Relaxed structures: amorphous Fe52Co30Hf18

A learned potential made each cell by melting and quenching, and DFT then relaxed it at 0 K.

A cell of the glass, with its volume free (30 Co, 52 Fe and 18 Hf atoms), relaxed in r2SCAN:
100
Lattice="10.9781 0 0 0 10.9781 0 0 0 10.9781" pbc="T T T"
Fe 9.568 4.452 0.007
Fe 0.799 5.889 0.197
Fe 3.049 7.052 0.332
Fe 5.896 0.034 0.395
Co 4.668 9.011 0.354
Fe 10.44 9.978 0.533
Co 4.638 2.317 0.693
Co 7.517 2.315 0.737
Co 2.215 1.894 0.806
Fe 3.034 4.466 0.984
Co 7.058 8.534 1.12
Hf 10.46 2.029 1.28
Fe 0.704 8.088 1.25
Co 7.627 6.306 1.639
Fe 3.791 0.11 1.783
Co 5.681 4.05 1.765
Hf 8.202 10.743 1.778
Fe 1.329 10.861 1.778
Co 0.944 4.067 1.934
Fe 10.068 5.925 1.851
Fe 8.107 4.098 2.33
Co 2.038 6.352 2.297
Hf 5.013 7.068 2.25
Co 9.362 8.285 2.297
Fe 6.04 1.456 2.354
Fe 2.877 8.814 2.414
Fe 5.625 9.782 2.644
Hf 3.262 2.526 3
Co 4.11 4.986 3.135
Fe 10.293 0.179 3.294
Fe 8.678 2.073 3.286
Fe 10.182 4.11 3.517
Fe 0.562 9.06 3.46
Co 7.103 8.094 3.565
Co 0.185 6.655 3.672
Fe 6.596 5.437 3.766
Fe 8.837 6.356 3.946
Co 7.115 0.058 3.998
Fe 1.704 4.495 4.06
Co 4.734 0.469 4.227
Fe 2.342 10.912 4.173
Co 4.25 8.925 4.365
Fe 8.978 9.3 4.427
Hf 6.145 2.827 4.56
Hf 2.633 6.936 4.782
Hf 0.49 2.209 4.904
Co 8.43 4.114 5.161
Fe 5.382 6.906 5.173
Fe 4.115 4.41 5.273
Fe 10.945 10.53 5.462
Fe 10.788 8.004 5.628
Hf 8.601 1.085 5.658
Fe 3.352 1.984 5.665
Co 1.998 9.209 5.821
Hf 6.489 9.444 5.884
Hf 10.595 5.34 6.048
Fe 8.208 7.243 6.093
Fe 6.454 5.018 6.231
Fe 3.922 10.558 6.245
Fe 2.088 4.93 6.327
Fe 5.798 1.017 6.684
Fe 1.704 0.522 6.801
Fe 3.989 8.238 6.815
Fe 9.192 9.59 6.825
Fe 7.344 2.893 7.191
Co 4.777 3.112 7.212
Co 9.713 3.205 7.198
Fe 1.642 7.183 7.478
Fe 6.07 7.203 7.507
Fe 10.36 0.878 7.643
Hf 4.084 5.604 7.679
Fe 0.528 9.511 7.666
Hf 1.569 3.042 7.812
Fe 10.131 7.469 7.937
Fe 7.796 0.194 8.136
Fe 3.611 1.144 8.111
Hf 8.372 5.498 8.275
Co 2.72 9.76 8.34
Fe 7.862 8.376 8.357
Co 6.207 4.509 8.623
Hf 5.339 9.872 8.716
Fe 0.046 5.33 8.914
Fe 3.565 7.766 9.166
Fe 9.762 9.728 9.199
Co 10.411 2.639 9.308
Hf 5.911 1.94 9.418
Fe 8.246 3.048 9.469
Co 2.375 5.461 9.516
Co 0.971 7.96 9.706
Hf 1.103 0.517 9.785
Co 3.332 2.917 9.778
Hf 6.121 7.066 10.146
Fe 9.013 0.832 10.201
Co 7.565 9.784 10.225
Co 3.736 0.384 10.365
Fe 4.701 4.761 10.366
Fe 1.134 3.542 10.493
Hf 9.335 7.427 10.686
Co 7.172 4.698 10.884
Co 2.381 9.412 10.951

A cell of the glass, with its volume free (30 Co, 52 Fe and 18 Hf atoms), relaxed in r2SCAN:
100
Lattice="10.9775 0 0 0 10.9775 0 0 0 10.9775" pbc="T T T"
Hf 7.581 0.825 0.135
Fe 2.813 8.704 0.079
Hf 0.421 1.355 0.428
Fe 5.233 9.283 0.402
Hf 5.02 4.756 0.765
Fe 6.58 7.187 0.812
Co 9.188 3.172 0.868
Fe 7.865 5.156 1.109
Hf 10.644 5.567 1.058
Co 7.932 9.137 1.184
Co 1.086 9.937 1.201
Fe 2.021 4.088 1.412
Fe 5.049 0.405 1.473
Fe 4.313 7.271 1.507
Fe 10.203 8.366 1.673
Fe 3.8 2.499 1.847
Co 6.392 2.442 2.048
Co 9.648 10.678 2.083
Hf 1.809 7.35 2.209
Co 0.132 3.187 2.344
Fe 3.519 9.537 2.261
Co 7.208 0.066 2.485
Fe 2.454 0.598 2.469
Co 8.365 6.981 2.451
Fe 3.382 5.285 2.957
Co 0.304 1.033 3.145
Hf 6.131 8.848 3.129
Co 7.315 4.256 3.238
Fe 5.884 6.114 3.196
Hf 8.842 1.991 3.284
Fe 9.551 4.736 3.345
Fe 1.044 4.957 3.617
Fe 5.017 3.658 3.668
Fe 10.491 6.992 3.671
Fe 8.876 9.114 3.752
Hf 0.642 9.48 3.846
Fe 2.555 2.949 4.003
Co 3.979 7.57 3.966
Hf 4.683 0.896 4.138
Fe 7.317 0.098 4.7
Fe 3.106 9.552 4.777
Fe 1.868 0.699 4.942
Fe 1.717 7.06 4.914
Fe 6.816 2.489 5.044
Co 0.07 2.84 5.002
Fe 10.11 10.972 5.079
Co 4.084 5.48 5.189
Hf 8.208 6.67 5.166
Fe 8.859 3.879 5.42
Co 6.392 4.884 5.404
Co 5.783 7.337 5.516
Co 5.311 9.614 5.521
Fe 10.623 5.457 5.558
Co 2.019 4.717 5.844
Co 10.314 8.057 5.987
Co 7.87 9.362 6.091
Hf 4.672 3.129 6.438
Fe 2.138 2.489 6.608
Fe 1.304 9.227 6.649
Hf 8.781 1.479 6.679
Fe 6.076 0.6 6.77
Co 0.638 0.76 6.921
Hf 3.657 7.576 6.86
Fe 1.035 6.486 7.169
Hf 3.417 10.933 7.26
Co 5.1 5.467 7.449
Fe 10.006 10.046 7.375
Co 6.771 6.937 7.578
Hf 10.859 3.672 7.673
Hf 7.575 4.23 7.676
Fe 5.918 9.183 7.682
Fe 9.476 6.14 7.757
Fe 8.501 8.304 8.131
Hf 2.77 4.709 8.531
Fe 10.865 8.104 8.538
Fe 7.805 10.741 8.496
Co 4.127 1.973 8.634
Fe 6.589 1.969 8.659
Fe 10.543 0.859 8.91
Fe 1.783 1.833 8.961
Fe 2.201 7.53 9.059
Co 4.006 9.167 9.13
Co 5.259 4.021 9.203
Fe 1.347 10.11 9.314
Fe 8.997 2.379 9.446
Co 0.351 5.907 9.412
Fe 5.425 0.029 9.498
Fe 6.987 5.912 9.728
Fe 4.661 6.976 9.805
Fe 9.24 4.761 9.861
Fe 6.959 8.834 9.877
Co 0.61 3.705 10.312
Hf 9.719 9.773 10.334
Co 3.042 3.059 10.544
Fe 7.157 3.476 10.527
Fe 8.986 7.148 10.512
Fe 3.193 0.333 10.759
Co 5.185 2.116 10.814
Co 0.592 7.876 10.814
Fe 2.449 5.976 10.962

A cell of the glass, with its volume free (30 Co, 52 Fe and 18 Hf atoms), relaxed in r2SCAN:
100
Lattice="10.9791 0 0 0 10.9791 0 0 0 10.9791" pbc="T T T"
Fe 4.037 10.505 0.028
Co 8.087 10.853 0.117
Co 1.174 4.903 0.221
Co 8.186 5.643 0.227
Fe 10.328 6.527 0.295
Co 8.702 8.46 0.345
Co 3.069 1.765 0.41
Fe 10.435 10.606 0.852
Co 6.386 6.999 1.141
Fe 4.879 3.095 1.205
Fe 1.871 10.173 1.252
Hf 0.538 2.233 1.436
Hf 5.956 0.514 1.526
Fe 1.824 7.031 1.504
Fe 4.308 5.698 1.596
Hf 4.151 8.517 1.759
Fe 8.862 1.235 1.961
Fe 2.586 3.995 1.998
Fe 9.023 4.09 1.972
Fe 6.662 4.797 1.981
Co 10.9 8.476 2.097
Fe 6.72 8.961 2.364
Fe 0.233 5.149 2.465
Fe 8.87 9.804 2.525
Hf 8.798 6.905 2.712
Hf 3.113 0.999 2.898
Fe 7.071 2.503 2.924
Fe 0.097 0.092 3.046
Fe 3.019 6.296 3.574
Hf 4.8 3.763 3.746
Hf 2.01 9.165 3.706
Co 7.036 0.096 3.831
Fe 4.766 9.954 3.752
Co 1.444 2.522 3.874
Hf 5.745 6.826 3.95
Hf 9.858 2.72 4.119
Fe 7.77 4.559 4.086
Co 0.663 7.023 4.094
Co 1.627 4.67 4.359
Fe 10.278 8.975 4.436
Fe 9.12 0.199 4.619
Fe 7.75 8.959 4.677
Fe 5.175 1.049 4.775
Fe 10.208 5.338 4.894
Fe 8.074 6.625 5.278
Co 7.226 2.369 5.361
Fe 3.692 7.941 5.409
Hf 0.757 0.479 5.46
Co 3.127 2.265 5.512
Fe 5.604 9.44 5.758
Fe 6.4 4.885 5.938
Fe 3.308 10.399 5.985
Hf 3.607 5.251 6.139
Fe 1.155 8.63 6.093
Co 1.178 6.234 6.334
Co 5.198 3.008 6.366
Co 9.966 7.259 6.439
Fe 8.787 4.057 6.515
Fe 7.186 0.052 6.644
Fe 9.283 1.617 6.562
Hf 0.739 3.464 6.577
Co 5.536 6.971 6.836
Hf 9.649 9.787 7.009
Fe 7.402 8.35 7.06
Fe 4.944 0.905 7.291
Fe 2.231 1.297 7.409
Co 7.941 6.083 7.458
Fe 2.808 7.646 7.613
Fe 7.056 2.46 7.875
Fe 3.553 3.254 7.994
Co 1.52 10.043 7.995
Fe 10.95 0.998 8.162
Fe 5.775 4.519 8.279
Co 1.999 5.246 8.363
Fe 0.513 7.896 8.398
Hf 4.835 9.298 8.359
Co 9.548 2.934 8.585
Hf 10.429 5.44 8.653
Co 4.185 6.083 8.7
Fe 8.517 0.773 8.767
Co 9.216 7.737 9
Fe 3.464 0.639 9.133
Co 7.95 4.598 9.148
Fe 7.605 9.577 9.091
Fe 6.173 0.508 9.486
Hf 1.368 2.893 9.535
Hf 6.7 7.08 9.491
Fe 10.043 10.031 9.585
Fe 4.894 2.519 9.826
Co 2.621 9.073 9.888
Co 1.961 6.783 10.078
Fe 1.268 0.287 10.242
Co 10.007 1.487 10.443
Fe 3.433 4.522 10.504
Co 4.242 7.344 10.543
Fe 5.787 4.926 10.701
Fe 0.497 8.601 10.81
Hf 7.552 2.7 10.875
Co 10.032 3.938 10.852
Co 6.117 9.235 10.975

A cell of the glass, with its volume free (30 Co, 52 Fe and 18 Hf atoms), relaxed in r2SCAN:
100
Lattice="10.9782 0 0 0 10.9782 0 0 0 10.9782" pbc="T T T"
Fe 6 1.232 0.003
Fe 0.257 7.567 0.109
Fe 8.924 8.558 0.205
Fe 1.104 2.694 0.314
Fe 8.348 10.933 0.376
Fe 9.726 3.621 0.471
Co 2.702 7.071 0.636
Fe 7.449 4.798 0.839
Fe 10.786 9.937 0.884
Fe 7.842 2.337 1.152
Fe 3.885 9.263 1.189
Hf 1.929 0.403 1.332
Fe 2.682 4.238 1.328
Co 9.959 5.81 1.316
Hf 5.149 6.492 1.386
Co 4.486 0.498 1.718
Hf 5.389 3.275 1.692
Fe 1.697 8.744 1.991
Co 6.074 8.839 1.961
Fe 1.306 6.148 2.212
Hf 9.971 1.313 2.29
Fe 0.309 3.765 2.314
Hf 7.99 7.084 2.283
Fe 10.547 7.914 2.448
Co 9.06 9.696 2.497
Hf 6.88 0.258 2.556
Co 8.633 4.117 2.733
Co 3.09 2.423 2.772
Co 3.656 5.552 3.134
Co 3.608 7.997 3.239
Co 6.468 5.04 3.381
Fe 10.228 5.714 3.66
Fe 3.045 10.93 3.791
Fe 7.315 2.415 3.996
Fe 5.712 7.241 4.041
Fe 5.041 1.355 4.063
Fe 1.183 1.678 4.065
Fe 5.105 9.692 4.125
Fe 7.525 9.09 4.179
Hf 0.437 9.916 4.151
Co 1.29 7.168 4.349
Fe 4.753 3.864 4.386
Hf 1.837 4.43 4.396
Fe 8.882 0.252 4.497
Hf 9.904 3.1 4.748
Co 7.975 6.353 4.65
Fe 9.596 7.993 4.709
Co 3.249 2.138 5.32
Fe 3.525 6.507 5.378
Co 6.743 0.039 5.549
Fe 7.685 4.271 5.537
Fe 2.747 9.054 5.459
Fe 10.701 5.413 5.946
Fe 10.733 0.753 6.044
Fe 5.793 5.761 6.053
Fe 4.438 0.026 6.187
Co 2.033 0.371 6.171
Fe 6.822 8.237 6.179
Co 8.45 1.69 6.389
Fe 0.344 7.765 6.4
Hf 5.898 2.471 6.563
Fe 3.709 4.042 6.679
Co 4.6 8.144 6.74
Hf 9.111 9.745 6.788
Hf 0.96 2.889 6.858
Fe 1.922 5.653 6.929
Hf 8.696 6.558 7.041
Co 9.144 3.83 7.465
Co 0.786 9.846 7.496
Co 2.403 7.879 7.6
Co 3.464 1.762 7.808
Fe 6.794 4.686 7.916
Fe 6.066 9.706 7.878
Fe 3.23 10.044 7.987
Fe 4.179 5.879 8.09
Co 9.926 1.241 8.179
Co 0.062 5.422 8.322
Co 6.426 7.023 8.276
Fe 5.469 0.884 8.661
Fe 10.655 7.821 8.726
Co 8.05 8.621 8.869
Fe 7.876 0.07 8.987
Hf 2.414 3.866 9.125
Hf 1.45 0.862 9.194
Co 5.06 3.291 9.236
Co 10.632 3.302 9.307
Fe 1.98 6.614 9.411
Hf 7.744 2.772 9.524
Fe 10.22 10.02 9.483
Hf 4.424 8.064 9.644
Hf 8.947 5.847 9.905
Co 6.043 5.334 10.012
Fe 1.837 9.199 10.073
Fe 3.934 10.793 10.218
Co 3.824 5.231 10.517
Fe 10.081 1.303 10.572
Co 6.906 7.417 10.691
Fe 6.319 9.807 10.719
Fe 3.609 2.149 10.861
Fe 0.724 5.096 10.871
